Relaxed surfaces of Mg6GaO8 (Fm-3m)

Miller indices refer to the conventional cell with roughly a = 8.5 Å. A slab's termination, or an adsorbate's site, needn't be the most stable one. Unless it was free, the lattice is the bulk crystal's, which may come from another functional.

A (100) slab with C added as an adsorbate (1 C, 2 Ga, 12 Mg and 16 O atoms, net moment 0.2 μB), relaxed in RPBE with the first 15 atoms held:
31
Lattice="6.0763 0 0 0 6.0763 0 0 0 20.9008" pbc="T T F"
O 0 0 5.776
O 3.038 3.038 6.048
O 3.038 0 6.058
Mg 1.488 1.488 6.109
Mg 4.589 1.488 6.109
O 0 3.038 6.058
Mg 1.488 4.589 6.109
Mg 4.589 4.589 6.109
Mg 3.038 0 8.194
O 1.615 1.615 8.194
O 4.461 1.615 8.194
Mg 0 3.038 8.194
Ga 3.038 3.038 8.194
O 1.615 4.461 8.194
O 4.461 4.461 8.194
Mg 1.551 1.551 10.246
Mg 4.525 1.551 10.246
Mg 1.551 4.525 10.246
Mg 4.525 4.525 10.246
O 3.038 3.038 10.329
O 0 0 10.378
O 3.038 0 10.539
O 0 3.038 10.539
Ga 0 0 12.19
Mg 3.038 0 12.82
Mg 0 3.038 12.82
O 1.3 1.3 12.977
O 4.776 1.3 12.977
O 1.3 4.776 12.977
O 4.776 4.776 12.977
C 0 0 14.138

A (100) slab with C added as an adsorbate (1 C, 2 Ga, 12 Mg and 16 O atoms), relaxed in RPBE with the first 15 atoms held:
31
Lattice="6.0763 0 0 0 6.0763 0 0 0 20.9008" pbc="T T F"
O 0 0 5.776
O 3.038 3.038 6.048
O 3.038 0 6.058
Mg 1.488 1.488 6.109
Mg 4.589 1.488 6.109
O 0 3.038 6.058
Mg 1.488 4.589 6.109
Mg 4.589 4.589 6.109
Mg 3.038 0 8.194
O 1.615 1.615 8.194
O 4.461 1.615 8.194
Mg 0 3.038 8.194
Ga 3.038 3.038 8.194
O 1.615 4.461 8.194
O 4.461 4.461 8.194
Mg 4.564 1.512 10.185
Mg 4.565 4.564 10.188
Mg 1.55 1.511 10.279
Mg 1.552 4.562 10.282
O 3.065 3.037 10.359
O 3.068 0.001 10.473
O 6.007 0.002 10.604
O 6.047 3.037 10.579
Ga 0.136 6.07 12.534
O 1.44 1.367 12.646
Mg 0.547 3.037 12.572
O 1.448 4.702 12.629
Mg 2.9 6.072 12.585
O 4.634 6.033 13.38
C 4.98 3.07 14.321
O 4.289 3.07 15.221

A (100) slab (2 Ga, 12 Mg and 16 O atoms, net moment 1.9 μB), relaxed in RPBE with the first 15 atoms held:
30
Lattice="6.0763 0 0 0 6.0763 0 0 0 20.9008" pbc="T T F"
O 0 0 5.776
O 3.038 3.038 6.048
O 3.038 0 6.058
Mg 1.488 1.488 6.109
Mg 4.589 1.488 6.109
O 0 3.038 6.058
Mg 1.488 4.589 6.109
Mg 4.589 4.589 6.109
Mg 3.038 0 8.194
O 1.615 1.615 8.194
O 4.461 1.615 8.194
Mg 0 3.038 8.194
Ga 3.038 3.038 8.194
O 1.615 4.461 8.194
O 4.461 4.461 8.194
O 3.038 3.038 10.229
Mg 1.519 1.519 10.336
Mg 4.558 1.519 10.336
Mg 1.519 4.558 10.336
Mg 4.558 4.558 10.336
O 0 0 10.418
O 3.038 0 10.359
O 0 3.038 10.359
Ga 0 0 12.404
Mg 3.038 0 12.507
O 1.379 1.379 12.53
O 4.697 1.379 12.53
Mg 0 3.038 12.507
O 1.379 4.697 12.53
O 4.697 4.697 12.53

A (100) slab with O added as an adsorbate (2 Ga, 12 Mg and 17 O atoms, net moment 1.9 μB), relaxed in RPBE with the first 15 atoms held:
31
Lattice="6.0763 0 0 0 6.0763 0 0 0 20.9008" pbc="T T F"
Mg 3.038 0 5.885
O 1.383 1.383 5.855
O 4.694 1.383 5.855
Mg 0 3.038 5.885
O 1.383 4.694 5.855
O 4.694 4.694 5.855
Ga 0 0 5.963
O 0 0 7.922
O 3.038 0 8.058
Mg 1.519 1.519 8.058
Mg 4.557 1.519 8.058
O 0 3.038 8.058
Mg 1.519 4.557 8.058
Mg 4.557 4.557 8.058
O 3.038 3.038 8.194
Ga 3.038 3.038 10.137
Mg 3.039 0 10.206
Mg 6.076 3.038 10.215
O 1.621 1.63 10.26
O 4.456 1.629 10.26
O 1.621 4.447 10.26
O 4.456 4.447 10.26
O 3.037 0 12.287
Mg 1.602 1.603 12.335
Mg 4.47 1.602 12.337
Mg 1.602 4.473 12.335
Mg 4.47 4.474 12.337
O 6.075 3.038 12.371
O 3.037 3.038 12.554
O 0.684 0 13.326
O 5.368 0 13.357

A (100) slab with O added as an adsorbate (2 Ga, 12 Mg and 17 O atoms, net moment 0.9 μB), relaxed in RPBE with the first 15 atoms held:
31
Lattice="6.0763 0 0 0 6.0763 0 0 0 20.9008" pbc="T T F"
O 0 0 5.776
O 3.038 3.038 6.048
O 3.038 0 6.058
Mg 1.488 1.488 6.109
Mg 4.589 1.488 6.109
O 0 3.038 6.058
Mg 1.488 4.589 6.109
Mg 4.589 4.589 6.109
Mg 3.038 0 8.194
O 1.615 1.615 8.194
O 4.461 1.615 8.194
Mg 0 3.038 8.194
Ga 3.038 3.038 8.194
O 1.615 4.461 8.194
O 4.461 4.461 8.194
O 3.023 3.055 10.247
Mg 1.502 4.569 10.202
Mg 4.53 1.553 10.307
Mg 4.549 4.566 10.346
Mg 1.521 1.528 10.367
O 3.022 6.053 10.429
O 0.02 3.063 10.453
O 0.022 6.054 10.468
Ga 5.937 0.154 12.394
O 4.591 1.494 12.502
Mg 3.121 0.167 12.571
O 1.372 1.204 12.626
Mg 5.838 3.011 12.61
O 4.813 4.762 12.641
O 1.802 4.491 12.92
O 1.364 3.785 13.935

A (100) slab (2 Ga, 12 Mg and 16 O atoms, net moment 1.9 μB), relaxed in RPBE with the first 15 atoms held:
30
Lattice="6.0763 0 0 0 6.0763 0 0 0 20.9008" pbc="T T F"
Mg 3.038 0 5.885
O 1.383 1.383 5.855
O 4.694 1.383 5.855
Mg 0 3.038 5.885
O 1.383 4.694 5.855
O 4.694 4.694 5.855
Ga 0 0 5.963
O 0 0 7.922
O 3.038 0 8.058
Mg 1.519 1.519 8.058
Mg 4.557 1.519 8.058
O 0 3.038 8.058
Mg 1.519 4.557 8.058
Mg 4.557 4.557 8.058
O 3.038 3.038 8.194
Mg 3.039 0 10.202
O 1.62 1.619 10.212
O 4.457 1.62 10.211
Mg 0.001 3.038 10.202
Ga 3.039 3.038 10.236
O 1.62 4.457 10.212
O 4.457 4.456 10.211
O 3.041 0 12.345
Mg 1.487 1.486 12.297
Mg 4.592 1.486 12.295
O 0 3.038 12.345
Mg 1.487 4.59 12.297
Mg 4.592 4.59 12.295
O 3.038 3.038 12.363
O 0.002 0 12.628

A (100) slab with CO added as an adsorbate (1 C, 2 Ga, 12 Mg and 17 O atoms, net moment 1.8 μB), relaxed in RPBE with the first 15 atoms held:
32
Lattice="6.0763 0 0 0 6.0763 0 0 0 20.9008" pbc="T T F"
Mg 3.038 0 5.885
O 1.383 1.383 5.855
O 4.694 1.383 5.855
Mg 0 3.038 5.885
O 1.383 4.694 5.855
O 4.694 4.694 5.855
Ga 0 0 5.963
O 0 0 7.922
O 3.038 0 8.058
Mg 1.519 1.519 8.058
Mg 4.557 1.519 8.058
O 0 3.038 8.058
Mg 1.519 4.557 8.058
Mg 4.557 4.557 8.058
O 3.038 3.038 8.194
Ga 3.037 3.037 10.122
Mg 0 3.042 10.197
Mg 3.041 6.075 10.197
O 1.624 1.625 10.287
O 4.455 1.623 10.275
O 1.624 4.455 10.275
O 4.45 4.45 10.285
Mg 1.591 1.594 12.323
Mg 4.467 1.607 12.296
Mg 1.61 4.467 12.294
Mg 4.473 4.471 12.324
O 6.074 3.052 12.402
O 3.048 6.072 12.403
O 3.033 3.032 12.575
O 0.027 0.038 13.048
C 0.039 0.049 14.373
O 5.513 5.488 15.19

A (100) slab with CO added as an adsorbate (1 C, 2 Ga, 12 Mg and 17 O atoms), relaxed in RPBE with the first 15 atoms held:
32
Lattice="6.0763 0 0 0 6.0763 0 0 0 20.9008" pbc="T T F"
O 0 0 5.776
O 3.038 3.038 6.048
O 3.038 0 6.058
Mg 1.488 1.488 6.109
Mg 4.589 1.488 6.109
O 0 3.038 6.058
Mg 1.488 4.589 6.109
Mg 4.589 4.589 6.109
Mg 3.038 0 8.194
O 1.615 1.615 8.194
O 4.461 1.615 8.194
Mg 0 3.038 8.194
Ga 3.038 3.038 8.194
O 1.615 4.461 8.194
O 4.461 4.461 8.194
Mg 4.564 1.514 10.178
Mg 4.564 4.562 10.197
Mg 1.544 1.504 10.267
Mg 1.557 4.552 10.286
O 3.065 3.031 10.358
O 3.068 0.008 10.47
O 6.006 0.01 10.605
O 6.047 3.029 10.585
Ga 0.138 6.036 12.53
Mg 0.559 3.025 12.581
O 1.468 4.681 12.592
Mg 2.901 6.055 12.573
O 1.426 1.342 12.679
O 4.63 5.806 13.345
O 5.224 3.068 14.253
C 4.489 3.714 14.925
O 3.756 4.194 15.692

A (100) slab (3 Ga, 18 Mg and 24 O atoms, net moment 3 μB), relaxed in r2SCAN with the first 15 atoms held:
45
Lattice="5.9396 0 0 0 5.9396 0 0 0 24.9526" pbc="T T F"
O 2.97 2.97 11.36
O 2.97 0 11.493
Mg 1.485 1.485 11.493
Mg 4.455 1.485 11.493
O 0 2.97 11.493
Mg 1.485 4.455 11.493
Mg 4.455 4.455 11.493
O 0 0 11.625
Ga 0 0 13.593
Mg 2.97 0 13.593
O 1.391 1.391 13.593
O 4.549 1.391 13.593
Mg 0 2.97 13.593
O 1.391 4.549 13.593
O 4.549 4.549 13.593
O 0 0 7.036
O 2.97 0 7.306
Mg 1.449 1.449 7.343
Mg 4.49 1.449 7.343
O 0 2.97 7.306
O 2.97 2.97 7.31
Mg 1.449 4.49 7.343
Mg 4.49 4.49 7.343
Ga 2.97 2.97 9.349
Mg 2.97 0 9.404
O 1.583 1.583 9.394
O 4.357 1.583 9.394
Mg 0 2.97 9.404
O 1.583 4.357 9.394
O 4.357 4.357 9.394
O 0 0 15.576
O 2.97 0 15.707
Mg 1.488 1.488 15.687
Mg 4.451 1.488 15.687
O 0 2.97 15.707
Mg 1.488 4.451 15.687
Mg 4.451 4.451 15.687
O 2.97 2.97 15.759
Ga 2.97 2.97 17.704
Mg 2.97 0 17.813
O 1.621 1.621 17.826
O 4.319 1.621 17.826
Mg 0 2.97 17.813
O 1.621 4.319 17.826
O 4.319 4.319 17.826
